Relaxed structures: Pbcm PbO(100) on P63/mmc AgCoO2(0001)

1 cell of PbO(100) on 4 of AgCoO2(0001), with [001] along [1-100]; the film is strained by +4.6% and +3.7% in the plane and −1.5% along its normal. The learned potential PET-MAD placed the film on the substrate, for up to three pairs of terminations. DFT then relaxed up to 6 Å on each side of the interface, with the rest of the substrate held and the rest of the film rigid, and the same atoms of each slab alone.

The interface (16 Ag, 16 Co, 48 O and 16 Pb atoms), relaxed in r2SCAN+rVV10:
96
Lattice="0 4.9414 0 -5.7059 0 0 0 0 60.48" pbc="T T F"
Ag -4.272 0.669 7.477
Ag -1.419 0.669 7.477
O -2.853 1.622 9.16
O 0 1.622 9.16
O -4.279 4.153 9.202
O -1.426 4.153 9.202
Co -4.281 2.477 10.102
Co -1.428 2.477 10.102
Co -2.854 0.002 10.157
Co -0.002 0.002 10.157
O -4.281 0.843 11.081
O -1.428 0.843 11.081
O -2.854 3.282 11.064
O -0.001 3.282 11.064
Ag -4.279 0.824 13.173
Ag -1.427 0.824 13.173
Ag -2.853 3.294 13.173
Ag 0 3.294 13.173
O -4.279 0.824 15.275
O -1.427 0.824 15.275
O -2.853 3.294 15.275
O 0 3.294 15.275
Co -2.853 0 16.234
Co 0 0 16.234
Co -4.279 2.471 16.234
Co -1.427 2.471 16.234
O -2.853 1.647 17.193
O 0 1.647 17.193
O -4.279 4.118 17.193
O -1.427 4.118 17.193
Ag -2.853 1.647 19.294
Ag 0 1.647 19.294
Ag -4.279 4.118 19.294
Ag -1.427 4.118 19.294
O -2.853 1.647 21.396
O 0 1.647 21.396
O -4.279 4.118 21.396
O -1.427 4.118 21.396
Co -2.853 0 22.355
Co 0 0 22.355
Co -4.279 2.471 22.355
Co -1.427 2.471 22.355
O -4.279 0.824 23.314
O -1.427 0.824 23.314
O -2.853 3.294 23.314
O 0 3.294 23.314
Ag -4.279 0.824 25.415
Ag -1.427 0.824 25.415
Ag -2.853 3.294 25.415
Ag 0 3.294 25.415
O -4.27 0.847 27.524
O -1.432 0.846 27.516
O -5.697 3.316 27.516
O -2.858 3.318 27.524
Co -5.697 0.022 28.466
Co -2.855 0.026 28.483
Co -4.272 2.496 28.483
Co -1.432 2.493 28.466
O -2.833 1.666 29.447
O -0.026 1.678 29.448
O -4.295 4.137 29.445
O -1.397 4.149 29.449
Ag -1.593 0.829 31.152
Ag -5.511 3.299 31.154
Pb -4.823 0.904 32.831
Pb -2.249 3.374 32.837
O -2.639 1.147 33.399
O -4.432 3.618 33.395
O -5.532 1.173 34.951
O -1.538 3.641 34.953
Pb -1.971 0.88 35.524
Pb -5.094 3.353 35.523
Pb -4.739 0.914 38.632
Pb -2.128 3.367 38.652
O -2.552 1.095 39.186
O -4.319 3.576 39.186
O -5.382 1.098 40.755
O -1.458 3.564 40.763
Pb -1.871 0.906 41.299
Pb -4.973 3.378 41.306
Pb -4.739 0.914 44.458
Pb -2.128 3.367 44.477
O -2.552 1.095 45.011
O -4.319 3.576 45.011
O -5.382 1.098 46.581
O -1.458 3.564 46.589
Pb -1.871 0.906 47.124
Pb -4.973 3.378 47.131
Pb -4.697 0.868 50.333
Pb -2.092 3.336 50.332
O -2.539 1.159 50.912
O -4.247 3.631 50.91
O -5.393 1.169 52.421
O -1.395 3.638 52.42
Pb -1.843 0.867 52.999
Pb -4.943 3.337 52.997

The strained slab of Pbcm PbO(100) alone (16 O and 16 Pb atoms), relaxed in r2SCAN+rVV10:
32
Lattice="0 4.9414 0 -5.7059 0 0 0 0 33.6" pbc="T T F"
Pb -4.689 0.927 6.686
Pb -2.081 3.397 6.686
O -2.533 1.233 7.264
O -4.239 3.702 7.263
O -5.382 1.226 8.772
O -1.384 3.691 8.773
Pb -1.833 0.925 9.353
Pb -4.934 3.4 9.352
Pb -4.709 0.961 12.547
Pb -2.097 3.414 12.566
O -2.521 1.142 13.1
O -4.289 3.622 13.101
O -5.352 1.144 14.67
O -1.428 3.61 14.678
Pb -1.84 0.953 15.213
Pb -4.942 3.425 15.22
Pb -4.709 0.961 18.372
Pb -2.097 3.414 18.392
O -2.521 1.142 18.926
O -4.289 3.622 18.926
O -5.352 1.144 20.495
O -1.428 3.61 20.503
Pb -1.84 0.953 21.039
Pb -4.942 3.425 21.046
Pb -4.666 0.914 24.247
Pb -2.061 3.383 24.247
O -2.509 1.206 24.826
O -4.217 3.678 24.825
O -5.362 1.216 26.335
O -1.364 3.685 26.335
Pb -1.812 0.913 26.914
Pb -4.913 3.384 26.912
